Relaxed surfaces of ReNb2O3 (P4/mmm)

Miller indices refer to the conventional cell with roughly a = 4.2 Å, c = 4.2 Å. A slab's termination, or an adsorbate's site, needn't be the most stable one. Unless it was free, the lattice is the bulk crystal's, which may come from another functional.

A (100) slab (24 Nb, 36 O and 12 Re atoms), relaxed in r2SCAN with the first 24 atoms held:
72
Lattice="8.327 0 0 4.1635 8.3474 0 0 0 25.2142" pbc="T T F"
O 0 0 11.564
Nb 2.082 0 11.564
O 4.163 0 11.564
Nb 6.245 0 11.564
Re 4.163 2.087 11.564
Re 8.327 2.087 11.564
Nb 2.082 4.174 11.564
O 4.163 4.174 11.564
Nb 6.245 4.174 11.564
O 8.327 4.174 11.564
Re 4.163 6.261 11.564
Re 8.327 6.261 11.564
O 2.082 0 13.651
O 6.245 0 13.651
Nb 2.082 2.087 13.651
O 4.163 2.087 13.651
Nb 6.245 2.087 13.651
O 8.327 2.087 13.651
O 2.082 4.174 13.651
O 6.245 4.174 13.651
O 4.163 6.261 13.651
Nb 6.245 6.261 13.651
O 8.327 6.261 13.651
Nb 10.409 6.261 13.651
Re 1.789 2.087 6.836
O 4.859 0.068 6.891
O 4.859 4.106 6.891
O 8.969 4.444 6.917
O 4.805 8.077 6.917
Re 5.407 2.087 6.952
Re 5.411 6.133 6.958
Re 9.575 6.388 6.958
Nb 2.872 4.189 7.415
Nb 7.042 4.19 7.394
Nb 7.035 8.333 7.415
Nb 11.205 8.331 7.394
O 6.441 0.015 9.426
Nb 6.143 2.087 9.368
O 2.215 4.203 9.421
O 6.441 4.159 9.426
Nb 6.074 6.226 9.393
Nb 10.237 6.295 9.393
O 6.379 8.318 9.421
Nb 2.001 2.087 9.494
O 8.275 2.087 9.535
O 4.092 2.087 9.578
O 4.036 6.268 9.565
O 8.199 6.253 9.565
O 0.009 0 15.696
O 4.172 0 15.695
O 4.172 4.174 15.695
O 8.336 4.174 15.696
Nb 2.094 0.001 15.788
Re 4.17 2.087 15.773
Re 8.332 2.087 15.777
Nb 2.094 4.173 15.788
Nb 6.256 4.176 15.788
Re 4.173 6.262 15.777
Re 8.337 6.259 15.777
Nb 10.42 8.345 15.788
Nb 2.088 2.087 17.677
Nb 6.252 2.087 17.677
Nb 6.251 6.26 17.679
Nb 10.415 6.261 17.679
O 2.089 0 17.815
O 6.253 0 17.814
O 4.171 2.087 17.795
O 8.334 2.087 17.798
O 2.089 4.173 17.815
O 6.253 4.174 17.814
O 4.171 6.261 17.799
O 8.334 6.26 17.799

A (111) slab (20 Nb, 30 O and 10 Re atoms), relaxed in r2SCAN with the first 18 atoms held:
60
Lattice="5.9025 0 0 0 10.2068 0 0 0 26.8186" pbc="T T F"
Re 0 1.69 12.205
Nb 1.476 4.242 12.205
Nb 4.427 4.242 12.205
Re 2.951 6.793 12.205
Nb 1.476 9.345 12.205
Nb 4.427 9.345 12.205
O 1.476 0.837 13.409
O 4.427 0.837 13.409
O 2.951 3.388 13.409
O 1.476 5.94 13.409
O 4.427 5.94 13.409
O 0 8.492 13.409
Nb 1.476 2.535 14.613
Nb 4.427 2.535 14.613
Re 0 5.087 14.613
Nb 1.476 7.638 14.613
Nb 4.427 7.638 14.613
Re 2.951 10.19 14.613
O 2.461 9.837 6.639
Re 2.702 1.315 7.642
Nb 0.966 2.901 7.753
Nb 2.462 8.792 8.206
O 1.629 4.544 8.538
O 5.731 1.715 8.738
O 4.473 4.318 8.716
O 3.066 6.915 8.7
O 4.447 9.194 8.787
Re 0.253 8.682 9.725
Nb 1.375 0.752 9.774
Nb 4.333 0.773 9.753
Re 2.993 3.518 9.761
Nb 4.398 5.888 9.83
Nb 1.616 6.046 9.816
O 4.388 2.546 11.018
O 1.455 2.565 11.029
O 0.04 5.138 11.037
O 2.931 0.084 11.113
O 1.43 7.642 11.117
O 4.427 7.659 11.088
O 5.882 1.589 15.705
O 1.476 4.221 15.731
O 4.381 4.238 15.701
O 2.991 6.742 15.782
O 1.436 9.334 15.8
O 4.406 9.315 15.789
Nb 4.326 0.921 17.045
Nb 4.567 5.834 17.002
Nb 1.447 5.992 16.989
Nb 1.381 0.901 17.065
Re 3.204 3.198 17.094
Re 0.042 8.362 17.057
O 1.496 2.687 18.031
O 0.115 4.965 18.119
O 1.522 7.562 18.103
O 2.779 10.166 18.081
O 4.58 7.337 18.28
Nb 5.414 3.088 18.613
Nb 3.917 8.979 19.065
Re 5.653 0.358 19.177
O 5.411 2.044 20.179

A (001) slab (12 Nb, 18 O and 6 Re atoms), relaxed in r2SCAN with the first 18 atoms held:
36
Lattice="5.9025 0 0 0 5.9025 0 0 0 27.2705" pbc="T T F"
Re 2.951 0 11.553
O 1.476 1.476 11.553
O 4.427 1.476 11.553
Re 0 2.951 11.553
O 1.476 4.427 11.553
O 4.427 4.427 11.553
O 0 0 13.635
Nb 1.476 1.476 13.635
Nb 4.427 1.476 13.635
O 2.951 2.951 13.635
Nb 1.476 4.427 13.635
Nb 4.427 4.427 13.635
Re 2.951 0 15.717
O 1.476 1.476 15.717
O 4.427 1.476 15.717
Re 0 2.951 15.717
O 1.476 4.427 15.717
O 4.427 4.427 15.717
O 1.62 1.331 7.387
O 4.283 4.571 7.387
Re 2.951 0 7.689
Nb 1.398 1.553 9.307
Nb 4.504 4.35 9.307
O 0 0 9.521
Nb 4.271 1.32 9.495
O 2.951 2.951 9.521
Nb 1.631 4.582 9.495
O 0 0 17.75
O 2.951 2.951 17.75
Nb 1.32 1.631 17.775
Nb 4.582 4.271 17.775
Nb 4.35 1.398 17.964
Nb 1.553 4.504 17.964
Re 0 2.951 19.582
O 4.571 1.62 19.884
O 1.331 4.283 19.884

A (210) slab (24 Nb, 36 O and 12 Re atoms, net moment 1.8 μB), relaxed in r2SCAN with the first 36 atoms held:
72
Lattice="4.1635 0 0 0 18.6653 0 0 0 26.9125" pbc="T T F"
O 0 0 11.123
Nb 2.082 0 11.123
Re 0 4.666 11.123
O 0 9.333 11.123
Nb 2.082 9.333 11.123
Re 0 13.999 11.123
O 2.082 1.867 12.056
O 0 6.533 12.056
Nb 2.082 6.533 12.056
O 2.082 11.199 12.056
O 0 15.866 12.056
Nb 2.082 15.866 12.056
O 0 3.733 12.99
Nb 2.082 3.733 12.99
Re 0 8.399 12.99
O 0 13.066 12.99
Nb 2.082 13.066 12.99
Re 0 17.732 12.99
O 0 0.933 13.923
Nb 2.082 0.933 13.923
O 2.082 5.6 13.923
O 0 10.266 13.923
Nb 2.082 10.266 13.923
O 2.082 14.932 13.923
Re 0 2.8 14.856
O 0 7.466 14.856
Nb 2.082 7.466 14.856
Re 0 12.132 14.856
O 0 16.799 14.856
Nb 2.082 16.799 14.856
O 2.082 0 15.789
O 0 4.666 15.789
Nb 2.082 4.666 15.789
O 2.082 9.333 15.789
O 0 13.999 15.789
Nb 2.082 13.999 15.789
O 0 1.735 7.346
Re 0 18.23 7.572
Nb 2.082 1.612 7.68
O 2.082 14.488 8.019
O 0 16.345 8.094
O 2.082 3.672 8.327
Nb 2.082 16.321 8.379
Re 0 0.919 9.324
O 0 5.551 9.302
O 0 13.215 9.274
Nb 2.082 5.512 9.391
Nb 2.082 13.159 9.525
Nb 2.082 2.814 10.146
O 2.082 7.439 10.211
O 2.082 16.833 10.24
O 0 2.827 10.312
Re 0 11.501 10.358
Nb 2.082 1.944 16.645
O 0 11.242 16.65
O 0 1.89 16.668
Re 0 6.513 16.783
Nb 2.082 11.154 16.778
Re 0 15.879 16.799
O 2.082 3.681 17.634
Nb 2.082 17.617 17.611
O 0 8.323 17.672
Nb 2.082 8.432 17.736
O 2.082 13.002 17.718
O 0 17.678 17.716
Nb 2.082 5.578 18.377
Nb 2.082 14.971 18.487
O 0 5.606 18.579
O 0 14.963 18.602
Re 0 10.108 18.659
Nb 2.082 11.829 19.369
O 0 11.831 19.695

A (110) slab (32 Nb, 48 O and 16 Re atoms, net moment 1.3 μB), relaxed in r2SCAN with the first 40 atoms held:
96
Lattice="8.327 0 0 4.1635 11.805 0 0 0 26.585" pbc="T T F"
Nb 2.082 1.476 11.817
O 4.163 1.476 11.817
Nb 6.245 1.476 11.817
O 8.327 1.476 11.817
Nb 2.082 4.427 11.817
O 4.163 4.427 11.817
Nb 6.245 4.427 11.817
O 8.327 4.427 11.817
O 4.163 7.378 11.817
Nb 6.245 7.378 11.817
O 8.327 7.378 11.817
Nb 10.409 7.378 11.817
O 4.163 10.329 11.817
Nb 6.245 10.329 11.817
O 8.327 10.329 11.817
Nb 10.409 10.329 11.817
O 2.082 0 13.292
O 6.245 0 13.292
Re 4.163 2.951 13.292
Re 8.327 2.951 13.292
O 2.082 5.902 13.292
O 6.245 5.902 13.292
Re 4.163 8.854 13.292
Re 8.327 8.854 13.292
Nb 2.082 1.476 14.768
O 4.163 1.476 14.768
Nb 6.245 1.476 14.768
O 8.327 1.476 14.768
Nb 2.082 4.427 14.768
O 4.163 4.427 14.768
Nb 6.245 4.427 14.768
O 8.327 4.427 14.768
O 4.163 7.378 14.768
Nb 6.245 7.378 14.768
O 8.327 7.378 14.768
Nb 10.409 7.378 14.768
O 4.163 10.329 14.768
Nb 6.245 10.329 14.768
O 8.327 10.329 14.768
Nb 10.409 10.329 14.768
O 7.017 4.075 6.7
O 4.24 7.884 7.411
O 10.133 6.016 7.531
Re 8.143 2.927 7.605
O 10.45 11.234 7.647
O 7.79 9.031 7.96
Re 4.198 2.852 8.056
Re 8.571 7.185 8.145
Re 4.043 9.956 8.325
O 3.967 0.918 8.367
Nb 6.091 1.186 8.738
Nb 9.777 4.459 8.741
Nb 2.792 7.472 8.733
O 8.277 1.269 8.814
Nb 6.693 4.366 8.816
O 4.386 4.552 8.773
Nb 5.661 7.624 8.767
Nb 9.554 9.905 8.768
Nb 2.081 1.559 8.913
Nb 6.545 10.327 8.912
Re 8.265 6.087 10.138
Re 4.225 11.46 10.052
Re 4.314 6.044 10.151
Re 8.387 11.613 10.202
O 1.94 3.029 10.352
O 6.313 2.958 10.355
O 6.352 8.814 10.375
O 10.346 8.791 10.374
O 2.081 2.954 16.21
O 6.244 2.953 16.209
O 6.245 8.849 16.209
O 10.408 8.853 16.208
Re 4.163 0.001 16.3
Re 8.327 0.002 16.296
Re 4.163 5.9 16.296
Re 8.326 5.902 16.296
Nb 2.081 1.381 17.704
Nb 6.246 1.38 17.702
O 4.164 1.47 17.672
O 8.327 1.472 17.671
O 4.163 4.433 17.671
O 8.326 4.433 17.673
Nb 2.08 4.524 17.706
Nb 6.246 4.524 17.706
Nb 6.246 7.277 17.712
Nb 10.409 7.279 17.709
O 4.164 7.37 17.671
O 8.327 7.372 17.672
O 4.164 10.335 17.669
O 8.327 10.334 17.672
Nb 6.247 10.423 17.701
Nb 10.409 10.429 17.709
O 2.082 -0.001 19.035
O 6.246 0.001 19.042
O 2.082 5.902 19.044
O 6.245 5.902 19.046
